Computed properties of Hf2Nb3V3S12 (P1)

Hf2Nb3V3S12 was derived from HfNb3O6 (R-3; itself a constructed crystal) by replacing O by S, then replacing 50% of the Nb by V in an ordered pattern.

How was it computed?
Our DFT code relaxed the cell in HSE06, with our DFT code's soft PAW datasets, plane waves to 420 eV, Gaussian smearing of 0.02 eV, and energies, forces and stresses corrected to twice the k-points along each axis by r2SCAN's change. A copy was also relaxed with r2SCAN (our DFT code).

Computing times, on virtual CPUs of a shared AMD EPYC server
Method | k-points | One run
HSE06 (our DFT code) | 2×2×2 | 77 s on 2 CPUs
r2SCAN (our DFT code) | 3×3×3 | 3.4 min on 1 CPU
LAK (VASP) | 3×3×3 | not given
r2SCAN-L (VASP) | 3×3×3 | not given
HSE03 (our DFT code) | 2×2×2 | 73 s on 2 CPUs
One run is the wall time to compute the 20-atom cell from scratch, at fixed geometry with those k-points, plus any analysis of its bands, orbitals and charges, which differs between methods. Semilocal runs correct the energies, forces and stresses of HSE06 (our DFT code) and HSE03 (our DFT code) for a coarse k-mesh, and a single run's time leaves them out.

The formation energy's elemental references include the S8 molecule. The HSE06 k-mesh is coarse, which can put its gap about 0.05 eV off.

Where are the atoms?
The crystal is triclinic, P1 (No. 1), with a = 7.639 Å, b = 7.706 Å, c = 7.743 Å, α = 72.9°, β = 73.2°, γ = 73.4°. Its sites are S (0.434, 0.692, 0.855), (0.569, 0.288, 0.150), (0.859, 0.430, 0.711), (0.130, 0.572, 0.296), (0.694, 0.863, 0.431), (0.302, 0.136, 0.573), (0.350, 0.911, 0.238), (0.647, 0.099, 0.759), (0.244, 0.348, 0.914), (0.776, 0.656, 0.082), (0.906, 0.223, 0.349), (0.093, 0.777, 0.647); Nb (0.227, 0.466, 0.599), (0.774, 0.533, 0.407), (0.466, 0.593, 0.225); V (0.589, 0.237, 0.468), (0.409, 0.764, 0.532), (0.535, 0.409, 0.756); Hf (0.238, 0.242, 0.256), (0.755, 0.761, 0.751).

What is known of its stability?
At 0 K, HSE06 finds no imaginary vibration at the zone centre. Its HSE06 energy of mixing from HfNb3S6 and HfV3S6 in the R-3 structure is +4 meV/atom.

What does the calculation predict?
Method | Band gap (eV) | Formation energy (eV/atom) | Volume per atom (Å³)
HSE06 | 1.35 | −1.181 | 20.34
r2SCAN | 0.71 | −1.222 | 20.46

Local-orbital PBEsol in the program CP2K disagrees on the band gap, giving 0.37 eV. PBEsol in our DFT code disagrees on the band gap, giving 0.37 eV.